Relaxed structures from a DFT study of these cases:
- Ti in place of one Al atom in the top plane of the Al/Ru-terminated RuAl(110) surface
- Ti in place of one Al atom 2.1 Å below the Al/Ru-terminated RuAl(110) surface
- Ti in place of one Al atom 4.2 Å below the Al/Ru-terminated RuAl(110) surface

They can include metastable forms, forms that only their symmetry keeps from distorting, and reference structures, such as a clean host or a free molecule. Many lattices were held, and may come from another functional. Learned potentials proposed many of the starting structures, and made any amorphous part.

A slab (35 Al, 36 Ru and 1 Ti atoms), relaxed in rev-vdW-DF2 with the first 24 atoms held:
72
Lattice="8.9748 0 0 -2.9916 8.4615 0 0 0 24.1" pbc="T T F"
Ru 4.487 0 5.5
Al 1.994 0.705 5.5
Ru -0.499 1.41 5.5
Al 5.983 2.115 5.5
Ru 3.49 2.821 5.5
Al 0.997 3.526 5.5
Ru -1.496 4.231 5.5
Al 4.986 4.936 5.5
Ru 2.493 5.641 5.5
Al 0 6.346 5.5
Ru -2.493 7.051 5.5
Al 3.989 7.756 5.5
Al 0 0 7.615
Ru 6.482 0.705 7.615
Al 3.989 1.41 7.615
Ru 1.496 2.115 7.615
Al -0.997 2.821 7.615
Ru 5.485 3.526 7.615
Al 2.992 4.231 7.615
Ru 0.499 4.936 7.615
Al -1.994 5.641 7.615
Ru 4.487 6.346 7.615
Al 1.994 7.051 7.615
Ru -0.499 7.756 7.615
Ru 4.489 0 9.726
Al 1.995 0.703 9.709
Ru -0.498 1.409 9.724
Al 5.984 2.115 9.712
Ru 3.49 2.82 9.72
Al 0.996 3.526 9.712
Ru -1.496 4.232 9.724
Al 4.986 4.938 9.709
Ru 2.492 5.641 9.726
Al 0.001 6.347 9.714
Ru -2.493 7.051 9.723
Al 3.988 7.755 9.715
Ru 6.477 0.704 11.834
Al 3.988 1.424 11.837
Ru 1.494 2.108 11.825
Al -0.997 2.82 11.843
Ru 5.487 3.533 11.825
Al 2.992 4.217 11.836
Ru 0.504 4.937 11.833
Al -1.99 5.648 11.842
Ru 4.483 6.338 11.835
Al 1.995 7.051 11.845
Ru -0.494 7.765 11.834
Al 5.98 8.455 11.843
Al 1.99 0.714 13.933
Ru 8.472 1.405 13.945
Al 5.98 2.127 13.922
Al 1.001 3.514 13.922
Ru -1.491 4.235 13.945
Al 4.991 4.926 13.933
Al -0.003 6.347 13.932
Al 3.993 7.754 13.933
Ru 4.489 0.001 13.963
Ru 3.49 2.82 13.959
Ru 2.492 5.639 13.963
Ru -2.493 7.051 13.951
Ru 6.466 0.721 16.037
Ru 1.494 2.126 16.044
Ru 5.486 3.515 16.044
Ru 0.514 4.919 16.036
Ru 4.494 6.338 16.038
Ti 1.994 7.051 16.018
Ru -0.506 7.764 16.038
Al 8.965 0.008 16.064
Al 3.974 1.412 16.1
Al -0.997 2.82 16.052
Al 3.005 4.228 16.1
Al -1.984 5.632 16.064

A slab (35 Al, 36 Ru and 1 Ti atoms), relaxed in rev-vdW-DF2 with the first 24 atoms held:
72
Lattice="8.9748 0 0 -2.9916 8.4615 0 0 0 24.1" pbc="T T F"
Ru 4.487 0 5.5
Al 1.994 0.705 5.5
Ru -0.499 1.41 5.5
Al 5.983 2.115 5.5
Ru 3.49 2.821 5.5
Al 0.997 3.526 5.5
Ru -1.496 4.231 5.5
Al 4.986 4.936 5.5
Ru 2.493 5.641 5.5
Al 0 6.346 5.5
Ru -2.493 7.051 5.5
Al 3.989 7.756 5.5
Al 0 0 7.615
Ru 6.482 0.705 7.615
Al 3.989 1.41 7.615
Ru 1.496 2.115 7.615
Al -0.997 2.821 7.615
Ru 5.485 3.526 7.615
Al 2.992 4.231 7.615
Ru 0.499 4.936 7.615
Al -1.994 5.641 7.615
Ru 4.487 6.346 7.615
Al 1.994 7.051 7.615
Ru -0.499 7.756 7.615
Al 1.997 0.705 9.714
Ru -0.498 1.409 9.725
Al 5.981 2.12 9.708
Ru 3.49 2.821 9.723
Al 0.997 3.526 9.714
Ru -1.496 4.23 9.723
Al 4.987 4.931 9.708
Ru 2.492 5.643 9.725
Al -0.003 6.346 9.714
Ru -2.494 7.053 9.725
Al 3.988 7.756 9.711
Ru 1.496 8.46 9.726
Ru 6.479 0.715 11.82
Al 3.982 1.413 11.839
Ru 1.491 2.114 11.835
Al -0.995 2.827 11.839
Ru 5.484 3.525 11.845
Al 2.989 4.224 11.839
Ru 0.503 4.938 11.834
Al -1.989 5.638 11.839
Ru 4.49 6.336 11.819
Al 1.999 7.054 11.846
Ru -0.499 7.756 11.839
Al 5.978 8.458 11.846
Al 1.987 0.717 13.938
Al 5.986 2.096 13.943
Ru 3.5 2.826 13.948
Al 0.996 3.526 13.942
Ru 7.468 4.224 13.948
Al 4.982 4.954 13.943
Al 0.006 6.333 13.938
Ru -2.473 7.051 13.95
Ru 1.475 8.46 13.95
Ru -0.489 1.422 13.951
Ru 2.482 5.628 13.951
Ti 3.988 7.756 13.981
Ru 1.486 2.105 16.043
Ru 5.483 3.524 16.015
Ru 0.506 4.944 16.043
Ru -0.5 7.756 16.03
Ru 6.477 0.722 16.08
Al 3.976 1.415 16.064
Al -0.993 2.835 16.071
Al 2.985 4.214 16.071
Al -1.985 5.635 16.064
Ru 4.489 6.327 16.079
Al 1.999 7.056 16.078
Al 5.976 8.454 16.078

A slab (35 Al, 36 Ru and 1 Ti atoms), relaxed in rev-vdW-DF2 with the first 24 atoms held:
72
Lattice="8.9748 0 0 -2.9916 8.4615 0 0 0 24.1" pbc="T T F"
Ru 4.487 0 5.5
Al 1.994 0.705 5.5
Ru -0.499 1.41 5.5
Al 5.983 2.115 5.5
Ru 3.49 2.821 5.5
Al 0.997 3.526 5.5
Ru -1.496 4.231 5.5
Al 4.986 4.936 5.5
Ru 2.493 5.641 5.5
Al 0 6.346 5.5
Ru -2.493 7.051 5.5
Al 3.989 7.756 5.5
Al 0 0 7.615
Ru 6.482 0.705 7.615
Al 3.989 1.41 7.615
Ru 1.496 2.115 7.615
Al -0.997 2.821 7.615
Ru 5.485 3.526 7.615
Al 2.992 4.231 7.615
Ru 0.499 4.936 7.615
Al -1.994 5.641 7.615
Ru 4.487 6.346 7.615
Al 1.994 7.051 7.615
Ru -0.499 7.756 7.615
Ru 4.488 0 9.731
Al 1.993 0.699 9.713
Ru -0.494 1.412 9.727
Al 5.99 2.112 9.713
Ru 3.497 2.805 9.711
Al 1.004 3.527 9.721
Ru -1.495 4.23 9.73
Al 4.981 4.934 9.721
Ru 2.488 5.656 9.71
Al -0.005 6.349 9.713
Ru 6.479 7.048 9.727
Al 3.992 7.762 9.712
Al 0.003 -0.001 11.849
Ru 6.483 0.703 11.842
Ru 1.493 2.096 11.842
Al -0.983 2.811 11.849
Ru 5.51 3.517 11.84
Ti 2.994 4.23 11.843
Ru 0.478 4.943 11.84
Al 6.972 5.649 11.848
Ru 4.496 6.364 11.841
Ru -0.494 7.757 11.843
Al 3.992 1.416 11.852
Al 1.996 7.044 11.852
Al 1.001 3.527 13.944
Ru -1.492 4.23 13.949
Al 4.99 4.933 13.943
Al 1.998 0.695 13.954
Ru -0.489 1.411 13.953
Al 5.994 2.11 13.952
Ru 3.497 2.811 13.964
Ru 2.494 5.649 13.965
Al -0.003 6.35 13.953
Ru 6.48 7.049 13.953
Al 3.993 7.764 13.953
Ru 1.5 8.461 13.955
Ru 1.5 2.119 16.044
Ru 5.482 3.524 16.047
Ru 0.511 4.935 16.049
Ru 4.492 6.34 16.044
Ru 6.485 0.706 16.054
Al 3.993 1.403 16.086
Al -0.998 2.822 16.059
Al 2.996 4.23 16.077
Al -1.985 5.638 16.06
Al 2 7.057 16.087
Ru -0.491 7.754 16.054
Al -2.987 8.46 16.066
